Relaxed surfaces of TiSi39C40 (Pm)

Miller indices refer to the conventional cell with roughly a = 5.3 Å, b = 6.2 Å, c = 25.2 Å, beta = 90.0°. A slab's termination, or an adsorbate's site, needn't be the most stable one. Unless it was free, the lattice is the bulk crystal's, which may come from another functional.

A (010) slab (80 C, 78 Si and 2 Ti atoms), relaxed in RPBE with the first 100 atoms held:
160
Lattice="5.4 0 0 0.0004 25.4909 0 0 0 25.6123" pbc="T T F"
Ti 5.343 0.151 5.875
C 1.841 0.691 6.12
C 0.006 3.164 6.072
C 5.397 8.326 6.07
C 5.4 13.425 6.076
C 0.004 18.529 6.081
C 0.008 23.728 6.134
C 3.651 5.788 6.171
C 1.754 10.903 6.175
C 3.647 16.005 6.177
C 1.746 21.124 6.173
Si 5.226 4.943 6.32
Si 0.168 10.085 6.33
Si 5.231 15.184 6.331
Si 0.17 20.288 6.34
Si 1.634 2.438 6.377
Si 3.813 7.544 6.373
Si 1.59 12.654 6.377
Si 3.813 17.755 6.38
Si 1.578 22.882 6.374
Si 2.699 0.023 7.631
Si 4.506 2.537 7.641
Si 2.704 5.122 7.631
C 0.919 5.745 7.619
Si 0.889 7.661 7.588
C 2.677 8.31 7.639
Si 2.696 10.216 7.625
C 4.474 10.854 7.633
Si 4.508 12.763 7.595
C 2.724 13.413 7.645
Si 2.704 15.314 7.626
C 0.927 15.95 7.634
Si 0.897 17.859 7.595
C 2.679 18.515 7.645
Si 2.699 20.423 7.621
C 4.473 21.067 7.631
Si 4.505 22.997 7.604
C 4.483 0.652 7.696
C 2.729 3.225 7.658
C 2.714 23.609 7.656
C 1.777 0.64 9.217
Si 1.796 2.564 9.217
C 0.005 3.216 9.217
Si 0.002 5.121 9.217
C 3.602 5.748 9.217
Si 3.601 7.661 9.217
C 0.001 8.294 9.217
Si 0.001 10.204 9.217
C 1.801 10.83 9.217
Si 1.801 12.747 9.217
C 0.001 13.381 9.217
Si 0.001 15.291 9.217
C 3.601 15.917 9.217
Si 3.601 17.833 9.217
C 0.002 18.466 9.217
Si 0 20.375 9.217
C 1.798 21.011 9.217
Si 1.799 22.929 9.217
C 5.399 23.566 9.217
Si 5.399 25.487 9.217
C 4.454 0.68 10.683
Si 2.705 0.003 10.759
Si 4.491 2.571 10.758
C 2.698 3.214 10.77
Si 2.7 5.119 10.773
C 0.9 5.743 10.778
Si 0.9 7.659 10.777
C 2.701 8.293 10.777
Si 2.701 10.204 10.776
C 4.501 10.831 10.776
Si 4.501 12.747 10.776
C 2.701 13.381 10.776
Si 2.701 15.291 10.776
C 0.901 15.918 10.776
Si 0.9 17.834 10.777
C 2.7 18.467 10.775
Si 2.701 20.376 10.774
C 4.497 21.002 10.769
Si 4.497 22.918 10.77
C 2.702 23.57 10.773
Ti 0.005 0.033 12.334
C 1.925 0.682 12.334
Si 1.825 2.572 12.334
C 0.002 3.178 12.334
Si 0.001 5.106 12.334
C 3.602 5.739 12.334
Si 3.602 7.657 12.334
C 0 8.295 12.334
Si 0 10.204 12.334
C 1.8 10.831 12.334
Si 1.801 12.747 12.334
C 0.001 13.381 12.334
Si 0.001 15.291 12.334
C 3.601 15.919 12.334
Si 3.601 17.836 12.334
C 0.001 18.473 12.334
Si 0.002 20.387 12.334
C 1.81 21.004 12.334
Si 1.81 22.923 12.334
C 0 23.487 12.334
Si 2.712 0.005 13.918
Si 4.489 2.562 13.91
C 2.688 3.203 13.91
Si 2.69 5.109 13.886
C 0.889 5.737 13.881
Si 0.904 7.652 13.879
C 2.709 8.285 13.897
Si 2.71 10.196 13.881
C 4.509 10.83 13.879
Si 4.495 12.743 13.878
C 2.692 13.375 13.897
Si 2.691 15.286 13.881
C 0.892 15.919 13.879
Si 0.906 17.833 13.878
C 2.709 18.463 13.899
Si 2.712 20.375 13.886
C 4.508 21.007 13.893
Si 4.495 22.929 13.898
C 2.693 23.569 13.896
C 4.475 0.667 14.021
C 1.778 0.663 15.499
Si 1.8 2.573 15.529
C 0.019 3.229 15.478
Si 5.397 5.128 15.482
C 3.62 5.765 15.47
Si 3.599 7.668 15.515
C 5.382 8.32 15.453
Si 0.005 10.219 15.474
C 1.783 10.853 15.467
Si 1.804 12.757 15.513
C 0.021 13.408 15.453
Si 5.398 15.307 15.474
C 3.62 15.94 15.468
Si 3.599 17.844 15.512
C 5.382 18.497 15.455
Si 0.004 20.398 15.48
C 1.78 21.045 15.476
Si 1.803 22.959 15.501
C 0.023 23.599 15.482
Si 0.002 0.025 15.564
Si 1.112 7.565 16.726
Si 4.292 12.652 16.725
Si 1.111 17.737 16.724
Si 4.304 2.473 16.774
Si 2.528 4.995 16.777
Si 2.876 10.087 16.774
Si 2.527 15.173 16.774
Si 2.873 20.259 16.77
Si 4.31 22.831 16.766
Si 2.89 25.418 16.813
C 0.944 5.818 16.926
C 4.462 10.904 16.924
C 0.941 15.99 16.926
C 4.456 21.079 16.934
C 4.486 0.73 17.036
C 2.703 3.24 17.038
C 2.704 8.332 17.031
C 2.699 13.417 17.03
C 2.703 18.504 17.028
C 2.731 23.663 16.965

A (010) slab (80 C, 78 Si and 2 Ti atoms), relaxed in RPBE with the first 100 atoms held:
160
Lattice="5.4 0 0 0.0004 25.4909 0 0 0 25.6123" pbc="T T F"
C 4.478 0.733 6.096
C 2.703 3.244 6.078
C 2.701 8.338 6.077
C 2.701 13.424 6.077
C 2.7 18.513 6.08
C 2.727 23.669 6.148
C 0.945 5.821 6.179
C 4.46 10.909 6.178
C 0.943 15.995 6.177
C 4.452 21.089 6.174
Si 4.304 2.477 6.345
Si 2.53 5 6.332
Si 2.873 10.093 6.331
Si 2.529 15.18 6.331
Si 2.869 20.268 6.337
Si 4.309 22.842 6.347
Si 2.88 25.423 6.31
Si 1.109 7.568 6.378
Si 4.294 12.657 6.378
Si 1.108 17.743 6.38
Si 5.391 0.032 7.574
C 1.77 0.668 7.626
Si 1.806 2.579 7.593
C 0.022 3.234 7.637
Si 0.002 5.133 7.627
C 3.625 5.773 7.635
Si 3.594 7.677 7.596
Si 0 10.224 7.63
C 1.778 10.86 7.637
Si 1.809 12.764 7.597
C 0.024 13.413 7.65
Si 0.002 15.312 7.63
C 3.624 15.946 7.637
Si 3.594 17.852 7.599
C 5.378 18.502 7.648
Si 5.398 20.402 7.626
C 1.773 21.05 7.632
Si 1.802 22.965 7.613
C 0.021 23.604 7.636
C 5.378 8.326 7.65
C 4.454 0.68 9.126
Si 2.705 0.003 9.202
Si 4.491 2.571 9.201
C 2.698 3.214 9.213
Si 2.7 5.119 9.217
C 0.9 5.743 9.221
Si 0.9 7.659 9.221
C 2.701 8.293 9.22
Si 2.701 10.204 9.22
C 4.501 10.831 9.219
Si 4.501 12.747 9.219
C 2.701 13.381 9.219
Si 2.701 15.291 9.22
C 0.901 15.918 9.22
Si 0.9 17.834 9.22
C 2.7 18.467 9.218
Si 2.701 20.376 9.217
C 4.497 21.002 9.213
Si 4.497 22.918 9.213
C 2.702 23.57 9.217
Ti 0.005 0.033 10.778
C 1.925 0.682 10.778
Si 1.825 2.572 10.778
C 0.002 3.178 10.778
Si 0.001 5.106 10.778
C 3.602 5.739 10.778
Si 3.602 7.657 10.778
C 0 8.295 10.778
Si 0 10.204 10.778
C 1.8 10.831 10.778
Si 1.801 12.747 10.778
C 0.001 13.381 10.778
Si 0.001 15.291 10.778
C 3.601 15.919 10.778
Si 3.601 17.836 10.778
C 0.001 18.473 10.778
Si 0.002 20.387 10.778
C 1.81 21.004 10.778
Si 1.81 22.923 10.778
C 0 23.487 10.778
C 2.698 3.214 12.343
Si 2.7 5.119 12.339
C 0.9 5.743 12.334
Si 0.9 7.659 12.335
C 2.701 8.293 12.336
Si 2.701 10.204 12.336
C 4.501 10.831 12.337
Si 4.501 12.747 12.337
C 2.701 13.381 12.336
Si 2.701 15.291 12.336
C 0.901 15.918 12.336
Si 0.9 17.834 12.336
C 2.7 18.467 12.337
Si 2.701 20.376 12.339
C 4.497 21.002 12.343
Si 4.497 22.918 12.343
C 2.702 23.57 12.339
Si 2.705 0.003 12.354
C 4.454 0.68 12.429
Si 4.491 2.571 12.355
Si 5.396 0.003 13.932
C 1.788 0.639 13.9
Si 1.791 2.55 13.872
C 5.398 3.203 13.901
Si 5.391 5.107 13.884
C 3.59 5.74 13.887
Si 3.604 7.651 13.882
C 0.011 8.279 13.905
Si 0.01 10.193 13.885
C 1.809 10.825 13.885
Si 1.795 12.742 13.882
C 5.391 13.375 13.901
Si 5.391 15.288 13.885
C 3.592 15.921 13.884
Si 3.606 17.839 13.884
C 0.011 18.469 13.902
Si 0.007 20.386 13.891
C 1.806 21.019 13.883
Si 1.79 22.938 13.882
C 5.391 23.573 13.896
C 4.479 0.653 15.437
C 2.72 3.218 15.445
Si 2.699 0.022 15.491
Si 4.498 2.535 15.479
Si 2.696 5.113 15.476
C 0.912 5.735 15.486
Si 0.894 7.65 15.527
C 2.68 8.302 15.466
Si 2.701 10.209 15.481
C 4.478 10.846 15.472
Si 4.502 12.754 15.518
C 2.719 13.408 15.459
Si 2.699 15.311 15.478
C 0.922 15.947 15.471
Si 0.9 17.856 15.517
C 2.681 18.516 15.461
Si 2.7 20.425 15.483
C 4.474 21.068 15.479
Si 4.5 22.995 15.507
C 2.71 23.609 15.452
Si 1.628 2.435 16.73
Si 3.815 7.537 16.732
Si 1.587 12.649 16.727
Si 3.814 17.753 16.725
Si 1.576 22.88 16.733
Si 5.222 4.94 16.788
Si 0.17 10.076 16.777
Si 5.228 15.178 16.774
Si 0.17 20.284 16.768
C 3.646 5.783 16.934
C 1.755 10.898 16.928
C 3.645 16.002 16.925
C 1.746 21.123 16.931
C 1.838 0.688 17
C 0.002 3.163 17.043
C 5.399 8.318 17.04
C 5.396 13.42 17.033
C 0.005 18.525 17.029
C 0.006 23.726 16.976
Ti 5.345 0.146 17.255

A (010) slab with C added as an adsorbate (81 C, 78 Si and 2 Ti atoms), relaxed in RPBE with the first 100 atoms held:
161
Lattice="5.4 0 0 0.0004 25.4909 0 0 0 25.6123" pbc="T T F"
C 4.478 0.733 6.096
C 2.703 3.244 6.078
C 2.701 8.338 6.077
C 2.701 13.424 6.077
C 2.7 18.513 6.08
C 2.727 23.669 6.148
C 0.945 5.821 6.179
C 4.46 10.909 6.178
C 0.943 15.995 6.177
C 4.452 21.089 6.174
Si 4.304 2.477 6.345
Si 2.53 5 6.332
Si 2.873 10.093 6.331
Si 2.529 15.18 6.331
Si 2.869 20.268 6.337
Si 4.309 22.842 6.347
Si 2.88 25.423 6.31
Si 1.109 7.568 6.378
Si 4.294 12.657 6.378
Si 1.108 17.743 6.38
Si 5.391 0.032 7.574
C 1.77 0.668 7.626
Si 1.806 2.579 7.593
C 0.022 3.234 7.637
Si 0.002 5.133 7.627
C 3.625 5.773 7.635
Si 3.594 7.677 7.596
Si 0 10.224 7.63
C 1.778 10.86 7.637
Si 1.809 12.764 7.597
C 0.024 13.413 7.65
Si 0.002 15.312 7.63
C 3.624 15.946 7.637
Si 3.594 17.852 7.599
C 5.378 18.502 7.648
Si 5.398 20.402 7.626
C 1.773 21.05 7.632
Si 1.802 22.965 7.613
C 0.021 23.604 7.636
C 5.378 8.326 7.65
C 4.454 0.68 9.126
Si 2.705 0.003 9.202
Si 4.491 2.571 9.201
C 2.698 3.214 9.213
Si 2.7 5.119 9.217
C 0.9 5.743 9.221
Si 0.9 7.659 9.221
C 2.701 8.293 9.22
Si 2.701 10.204 9.22
C 4.501 10.831 9.219
Si 4.501 12.747 9.219
C 2.701 13.381 9.219
Si 2.701 15.291 9.22
C 0.901 15.918 9.22
Si 0.9 17.834 9.22
C 2.7 18.467 9.218
Si 2.701 20.376 9.217
C 4.497 21.002 9.213
Si 4.497 22.918 9.213
C 2.702 23.57 9.217
Ti 0.005 0.033 10.778
C 1.925 0.682 10.778
Si 1.825 2.572 10.778
C 0.002 3.178 10.778
Si 0.001 5.106 10.778
C 3.602 5.739 10.778
Si 3.602 7.657 10.778
C 0 8.295 10.778
Si 0 10.204 10.778
C 1.8 10.831 10.778
Si 1.801 12.747 10.778
C 0.001 13.381 10.778
Si 0.001 15.291 10.778
C 3.601 15.919 10.778
Si 3.601 17.836 10.778
C 0.001 18.473 10.778
Si 0.002 20.387 10.778
C 1.81 21.004 10.778
Si 1.81 22.923 10.778
C 0 23.487 10.778
C 2.698 3.214 12.343
Si 2.7 5.119 12.339
C 0.9 5.743 12.334
Si 0.9 7.659 12.335
C 2.701 8.293 12.336
Si 2.701 10.204 12.336
C 4.501 10.831 12.337
Si 4.501 12.747 12.337
C 2.701 13.381 12.336
Si 2.701 15.291 12.336
C 0.901 15.918 12.336
Si 0.9 17.834 12.336
C 2.7 18.467 12.337
Si 2.701 20.376 12.339
C 4.497 21.002 12.343
Si 4.497 22.918 12.343
C 2.702 23.57 12.339
Si 2.705 0.003 12.354
C 4.454 0.68 12.429
Si 4.491 2.571 12.355
Si 5.398 0.017 13.941
C 1.796 0.634 13.9
Si 1.799 2.545 13.866
C 0.008 3.208 13.895
Si 5.392 5.109 13.883
C 3.593 5.747 13.882
Si 3.606 7.655 13.88
C 0.012 8.278 13.907
Si 0.01 10.192 13.885
C 1.809 10.822 13.886
Si 1.795 12.74 13.881
C 5.39 13.371 13.901
Si 5.39 15.285 13.884
C 3.59 15.918 13.884
Si 3.603 17.836 13.884
C 0.007 18.465 13.9
Si 0.007 20.378 13.891
C 1.803 21.017 13.886
Si 1.789 22.936 13.897
C 5.391 23.579 13.899
C 2.742 3.244 15.416
Si 4.476 22.964 15.445
Si 2.738 0.022 15.485
C 4.501 0.655 15.452
Si 4.507 2.527 15.453
Si 2.701 5.128 15.466
C 0.906 5.723 15.494
Si 0.89 7.644 15.532
C 2.678 8.296 15.468
Si 2.699 10.205 15.482
C 4.477 10.841 15.472
Si 4.501 12.75 15.517
C 2.718 13.402 15.458
Si 2.696 15.305 15.478
C 0.918 15.937 15.469
Si 0.892 17.844 15.515
C 2.674 18.503 15.459
Si 2.682 20.408 15.492
C 4.467 21.054 15.483
C 2.688 23.593 15.467
Si 1.662 2.49 16.706
Si 3.814 7.534 16.736
Si 1.585 12.644 16.727
Si 3.804 17.741 16.726
Si 5.211 4.924 16.8
Si 0.169 10.073 16.777
Si 5.222 15.172 16.774
Si 0.177 20.261 16.768
C 1.849 0.755 16.933
C 3.641 5.778 16.939
C 1.754 10.893 16.929
C 3.636 15.989 16.929
Si 1.733 22.85 16.914
C 5.272 23.763 16.928
C 5.397 8.315 17.044
C 5.395 13.413 17.033
C 5.395 18.504 17.024
C 1.753 21.067 16.972
C 0.002 3.137 17.059
Ti 5.381 0.373 17.408
C 0.766 24.025 17.93

A (010) slab with C added as an adsorbate (81 C, 78 Si and 2 Ti atoms), relaxed in RPBE with the first 100 atoms held:
161
Lattice="5.4 0 0 0.0004 25.4909 0 0 0 25.6123" pbc="T T F"
Ti 5.343 0.151 5.875
C 1.841 0.691 6.12
C 0.006 3.164 6.072
C 5.397 8.326 6.07
C 5.4 13.425 6.076
C 0.004 18.529 6.081
C 0.008 23.728 6.134
C 3.651 5.788 6.171
C 1.754 10.903 6.175
C 3.647 16.005 6.177
C 1.746 21.124 6.173
Si 5.226 4.943 6.32
Si 0.168 10.085 6.33
Si 5.231 15.184 6.331
Si 0.17 20.288 6.34
Si 1.634 2.438 6.377
Si 3.813 7.544 6.373
Si 1.59 12.654 6.377
Si 3.813 17.755 6.38
Si 1.578 22.882 6.374
Si 2.699 0.023 7.631
Si 4.506 2.537 7.641
Si 2.704 5.122 7.631
C 0.919 5.745 7.619
Si 0.889 7.661 7.588
C 2.677 8.31 7.639
Si 2.696 10.216 7.625
C 4.474 10.854 7.633
Si 4.508 12.763 7.595
C 2.724 13.413 7.645
Si 2.704 15.314 7.626
C 0.927 15.95 7.634
Si 0.897 17.859 7.595
C 2.679 18.515 7.645
Si 2.699 20.423 7.621
C 4.473 21.067 7.631
Si 4.505 22.997 7.604
C 4.483 0.652 7.696
C 2.729 3.225 7.658
C 2.714 23.609 7.656
C 1.777 0.64 9.217
Si 1.796 2.564 9.217
C 0.005 3.216 9.217
Si 0.002 5.121 9.217
C 3.602 5.748 9.217
Si 3.601 7.661 9.217
C 0.001 8.294 9.217
Si 0.001 10.204 9.217
C 1.801 10.83 9.217
Si 1.801 12.747 9.217
C 0.001 13.381 9.217
Si 0.001 15.291 9.217
C 3.601 15.917 9.217
Si 3.601 17.833 9.217
C 0.002 18.466 9.217
Si 0 20.375 9.217
C 1.798 21.011 9.217
Si 1.799 22.929 9.217
C 5.399 23.566 9.217
Si 5.399 25.487 9.217
C 4.454 0.68 10.683
Si 2.705 0.003 10.759
Si 4.491 2.571 10.758
C 2.698 3.214 10.77
Si 2.7 5.119 10.773
C 0.9 5.743 10.778
Si 0.9 7.659 10.777
C 2.701 8.293 10.777
Si 2.701 10.204 10.776
C 4.501 10.831 10.776
Si 4.501 12.747 10.776
C 2.701 13.381 10.776
Si 2.701 15.291 10.776
C 0.901 15.918 10.776
Si 0.9 17.834 10.777
C 2.7 18.467 10.775
Si 2.701 20.376 10.774
C 4.497 21.002 10.769
Si 4.497 22.918 10.77
C 2.702 23.57 10.773
Ti 0.005 0.033 12.334
C 1.925 0.682 12.334
Si 1.825 2.572 12.334
C 0.002 3.178 12.334
Si 0.001 5.106 12.334
C 3.602 5.739 12.334
Si 3.602 7.657 12.334
C 0 8.295 12.334
Si 0 10.204 12.334
C 1.8 10.831 12.334
Si 1.801 12.747 12.334
C 0.001 13.381 12.334
Si 0.001 15.291 12.334
C 3.601 15.919 12.334
Si 3.601 17.836 12.334
C 0.001 18.473 12.334
Si 0.002 20.387 12.334
C 1.81 21.004 12.334
Si 1.81 22.923 12.334
C 0 23.487 12.334
Si 4.487 2.556 13.914
C 2.702 3.22 13.896
Si 2.704 5.134 13.902
C 0.899 5.736 13.886
Si 0.907 7.654 13.881
C 2.709 8.29 13.891
Si 2.712 10.197 13.88
C 4.511 10.83 13.88
Si 4.496 12.743 13.879
C 2.693 13.375 13.897
Si 2.691 15.285 13.881
C 0.892 15.918 13.88
Si 0.906 17.833 13.878
C 2.709 18.464 13.899
Si 2.711 20.375 13.886
C 4.507 21.007 13.893
Si 4.493 22.928 13.899
C 2.69 23.565 13.894
Si 2.711 25.485 13.914
C 4.467 0.665 14.029
Si 1.755 2.545 15.397
C 3.637 5.771 15.446
C 5.387 8.322 15.448
C 1.765 0.654 15.493
C 0.003 3.216 15.463
Si 0.025 5.135 15.499
Si 3.607 7.67 15.496
Si 0.01 10.218 15.473
C 1.789 10.849 15.47
Si 1.807 12.754 15.516
C 0.022 13.405 15.454
Si 5.399 15.305 15.474
C 3.621 15.939 15.467
Si 3.599 17.843 15.513
C 5.382 18.497 15.456
Si 0.003 20.397 15.482
C 1.778 21.045 15.476
Si 1.799 22.96 15.501
C 0.016 23.599 15.487
Si 5.381 0.022 15.586
Si 4.294 12.648 16.727
Si 1.11 17.735 16.724
C 2.649 3.259 16.83
Si 1.089 7.573 16.758
Si 2.884 10.076 16.777
Si 2.528 15.171 16.774
Si 2.871 20.258 16.771
Si 4.306 22.828 16.771
Si 2.905 25.413 16.803
Si 4.465 2.493 16.928
Si 2.647 5.204 16.943
C 4.467 10.9 16.924
C 0.941 15.988 16.924
C 4.455 21.077 16.938
C 0.945 5.824 16.96
C 2.706 8.317 17.022
C 2.701 13.415 17.032
C 2.702 18.504 17.029
C 2.727 23.661 16.961
C 4.497 0.707 17.102
C 3.479 3.785 17.813

A (010) slab with C added as an adsorbate (81 C, 78 Si and 2 Ti atoms), relaxed in RPBE with the first 100 atoms held:
161
Lattice="5.4 0 0 0.0004 25.4909 0 0 0 25.6123" pbc="T T F"
C 4.478 0.733 6.096
C 2.703 3.244 6.078
C 2.701 8.338 6.077
C 2.701 13.424 6.077
C 2.7 18.513 6.08
C 2.727 23.669 6.148
C 0.945 5.821 6.179
C 4.46 10.909 6.178
C 0.943 15.995 6.177
C 4.452 21.089 6.174
Si 4.304 2.477 6.345
Si 2.53 5 6.332
Si 2.873 10.093 6.331
Si 2.529 15.18 6.331
Si 2.869 20.268 6.337
Si 4.309 22.842 6.347
Si 2.88 25.423 6.31
Si 1.109 7.568 6.378
Si 4.294 12.657 6.378
Si 1.108 17.743 6.38
Si 5.391 0.032 7.574
C 1.77 0.668 7.626
Si 1.806 2.579 7.593
C 0.022 3.234 7.637
Si 0.002 5.133 7.627
C 3.625 5.773 7.635
Si 3.594 7.677 7.596
Si 0 10.224 7.63
C 1.778 10.86 7.637
Si 1.809 12.764 7.597
C 0.024 13.413 7.65
Si 0.002 15.312 7.63
C 3.624 15.946 7.637
Si 3.594 17.852 7.599
C 5.378 18.502 7.648
Si 5.398 20.402 7.626
C 1.773 21.05 7.632
Si 1.802 22.965 7.613
C 0.021 23.604 7.636
C 5.378 8.326 7.65
C 4.454 0.68 9.126
Si 2.705 0.003 9.202
Si 4.491 2.571 9.201
C 2.698 3.214 9.213
Si 2.7 5.119 9.217
C 0.9 5.743 9.221
Si 0.9 7.659 9.221
C 2.701 8.293 9.22
Si 2.701 10.204 9.22
C 4.501 10.831 9.219
Si 4.501 12.747 9.219
C 2.701 13.381 9.219
Si 2.701 15.291 9.22
C 0.901 15.918 9.22
Si 0.9 17.834 9.22
C 2.7 18.467 9.218
Si 2.701 20.376 9.217
C 4.497 21.002 9.213
Si 4.497 22.918 9.213
C 2.702 23.57 9.217
Ti 0.005 0.033 10.778
C 1.925 0.682 10.778
Si 1.825 2.572 10.778
C 0.002 3.178 10.778
Si 0.001 5.106 10.778
C 3.602 5.739 10.778
Si 3.602 7.657 10.778
C 0 8.295 10.778
Si 0 10.204 10.778
C 1.8 10.831 10.778
Si 1.801 12.747 10.778
C 0.001 13.381 10.778
Si 0.001 15.291 10.778
C 3.601 15.919 10.778
Si 3.601 17.836 10.778
C 0.001 18.473 10.778
Si 0.002 20.387 10.778
C 1.81 21.004 10.778
Si 1.81 22.923 10.778
C 0 23.487 10.778
C 2.698 3.214 12.343
Si 2.7 5.119 12.339
C 0.9 5.743 12.334
Si 0.9 7.659 12.335
C 2.701 8.293 12.336
Si 2.701 10.204 12.336
C 4.501 10.831 12.337
Si 4.501 12.747 12.337
C 2.701 13.381 12.336
Si 2.701 15.291 12.336
C 0.901 15.918 12.336
Si 0.9 17.834 12.336
C 2.7 18.467 12.337
Si 2.701 20.376 12.339
C 4.497 21.002 12.343
Si 4.497 22.918 12.343
C 2.702 23.57 12.339
Si 2.705 0.003 12.354
C 4.454 0.68 12.429
Si 4.491 2.571 12.355
Si 5.396 0.001 13.932
C 1.788 0.638 13.9
Si 1.791 2.549 13.872
C 5.397 3.203 13.901
Si 5.389 5.106 13.884
C 3.588 5.74 13.889
Si 3.599 7.652 13.885
C 0.008 8.273 13.904
Si 0.008 10.18 13.881
C 1.804 10.822 13.894
Si 1.793 12.737 13.884
C 0.003 13.391 13.887
Si 0.005 15.313 13.901
C 3.602 15.92 13.888
Si 3.609 17.84 13.886
C 0.011 18.474 13.897
Si 0.01 20.386 13.89
C 1.808 21.019 13.883
Si 1.791 22.937 13.882
C 5.392 23.571 13.897
C 4.479 0.651 15.437
C 2.72 3.216 15.445
Si 4.451 12.724 15.383
C 2.699 13.393 15.441
C 0.94 15.951 15.447
Si 2.7 0.019 15.491
Si 4.497 2.533 15.479
Si 2.694 5.111 15.478
C 0.91 5.731 15.486
Si 0.887 7.643 15.527
C 2.67 8.3 15.471
Si 2.682 10.204 15.507
C 4.468 10.836 15.466
Si 2.728 15.318 15.495
Si 0.909 17.856 15.499
C 2.687 18.516 15.457
Si 2.705 20.422 15.483
C 4.481 21.063 15.482
Si 4.503 22.991 15.509
C 2.712 23.606 15.452
Si 1.628 2.433 16.731
Si 3.809 7.536 16.735
Si 1.579 22.875 16.734
Si 5.218 4.937 16.789
Si 0.185 10.072 16.771
C 5.334 13.435 16.821
Si 3.793 17.76 16.756
Si 0.178 20.273 16.772
C 3.643 5.781 16.936
Si 1.747 12.665 16.881
Si 5.348 15.38 16.939
C 1.751 21.118 16.932
C 1.839 0.687 16.999
C 0.001 3.16 17.044
C 5.393 8.316 17.031
C 1.769 10.876 16.999
C 3.649 16.007 16.959
C 0.007 18.51 17.02
C 0.01 23.724 16.977
Ti 5.346 0.144 17.255
C 0.776 13.944 17.802
